Relaxed surfaces of GaSbO4 (P21/c)

Miller indices refer to the conventional cell with roughly a = 5.5 Å, b = 4.6 Å, c = 5.5 Å, beta = 113.0°. A slab's termination, or an adsorbate's site, needn't be the most stable one. Unless it was free, the lattice is the bulk crystal's, which may come from another functional.

A (11-1) slab (8 Ga, 32 O and 8 Sb atoms), relaxed in r2SCAN:
48
Lattice="6.0601 0 0 -2.9952 6.5452 0 0 0 26.6626" pbc="T T F"
O 0.001 3.268 7.032
O 3.049 3.26 7.105
Ga 1.498 3.277 8.143
Sb -1.477 3.269 8.227
O 1.512 1.204 8.285
O 4.553 1.227 8.343
O -1.517 5.316 8.303
O 1.536 5.347 8.264
Sb 0.022 6.538 8.54
Ga 6.049 0.004 8.65
O -0.013 3.29 9.61
O 3.047 3.285 9.63
O 0.013 6.526 10.468
O 3.058 6.536 10.525
Ga -0.005 3.267 11.549
Sb 3.029 3.272 11.58
O 1.504 1.974 11.663
O 4.529 2.006 11.667
O 1.522 4.531 11.682
O -1.507 4.563 11.702
Ga 4.522 0.004 11.809
Sb -1.498 6.539 11.809
O 3.009 0.009 13.016
O 6.03 0.011 13.053
O -0.013 3.256 13.646
O 3.025 3.254 13.61
Sb 1.498 3.271 14.854
Ga 4.533 3.261 14.853
O 1.491 1.291 15
O 4.526 1.26 14.995
O 1.507 5.247 14.96
O -1.522 5.28 14.98
Ga 0.005 6.544 15.114
Sb 3.031 6.538 15.083
O 3.002 3.275 16.138
O -0.013 3.284 16.195
O 3.013 6.526 17.033
O 0.013 6.521 17.053
Ga 3.006 3.261 18.013
Sb -0.022 3.273 18.123
O 4.502 2.038 18.32
O 1.483 2.062 18.377
O -1.536 4.464 18.399
O 1.517 4.494 18.359
Sb 1.477 6.541 18.436
Ga -1.498 6.534 18.52
O 6.007 0.005 19.557
O -0.001 6.543 19.63

A (10-1) slab (6 Ga, 24 O and 6 Sb atoms), relaxed in r2SCAN:
36
Lattice="4.6265 0 0 0 6.0601 0 0 0 27.6479" pbc="T T F"
O 0.746 1.512 7.027
O 0.654 4.529 7.041
Ga 0.189 0.019 8.041
Sb 0.065 2.995 8.026
O 3.621 1.534 8.841
O 3.625 4.548 8.854
O 1.411 0.003 9.51
O 1.365 3.047 9.497
Ga 2.347 1.54 10.349
Sb 2.356 4.557 10.353
O 3.277 0.029 11.23
O 3.25 3.055 11.227
O 0.936 1.538 11.795
O 0.966 4.573 11.782
Sb 0.036 0.036 12.665
Ga 0.039 3.065 12.668
O 3.763 4.593 13.536
O 3.739 1.558 13.556
O 1.426 0.044 14.092
O 1.45 3.069 14.112
Sb 2.35 1.567 14.983
Ga 2.352 4.597 14.98
O 3.249 0.064 15.853
O 3.28 3.089 15.866
O 0.964 1.573 16.418
O 0.937 4.607 16.421
Ga 0.034 0.062 17.299
Sb 0.043 3.106 17.295
O 3.725 1.599 18.138
O 3.678 4.615 18.151
O 1.308 0.068 18.807
O 1.312 3.114 18.794
Ga 2.502 1.583 19.607
Sb 2.378 4.667 19.622
O 3.059 0.09 20.621
O 2.967 3.133 20.607

A (010) slab (6 Ga, 24 O and 6 Sb atoms), relaxed in r2SCAN:
36
Lattice="5.5142 0 0 -2.2225 5.0882 0 0 0 27.68" pbc="T T F"
O 1.421 0.851 7.036
O 3.002 3.452 7.053
Sb 1.682 2.468 8.027
Ga -2.073 5 8.079
O -0.005 1.834 8.871
O 1.653 4.346 8.892
O 2.808 1.779 9.484
O -1.037 4.319 9.53
Ga -1.087 2.53 10.374
Sb 0.579 5.071 10.365
O 4.36 0.768 11.246
O 0.499 3.3 11.275
O 1.621 0.754 11.778
O 3.238 3.309 11.801
Sb 1.678 2.528 12.683
Ga -2.184 5.071 12.683
O 0.12 1.744 13.567
O 1.746 4.302 13.588
O 2.857 1.758 14.092
O -0.991 4.288 14.113
Ga -1.073 2.527 14.997
Sb 0.567 5.072 14.997
O 4.349 0.765 15.879
O 0.51 3.298 15.902
O 1.61 0.756 16.405
O 3.249 3.312 16.434
Sb 1.69 2.527 17.315
Ga -2.198 5.075 17.306
O 0.075 1.775 18.15
O 1.697 4.323 18.196
O 2.764 1.802 18.788
O -1.116 4.378 18.809
Ga -0.962 2.456 19.601
Sb 0.571 5.012 19.653
O 4.113 0.908 20.627
O 0.31 3.395 20.644
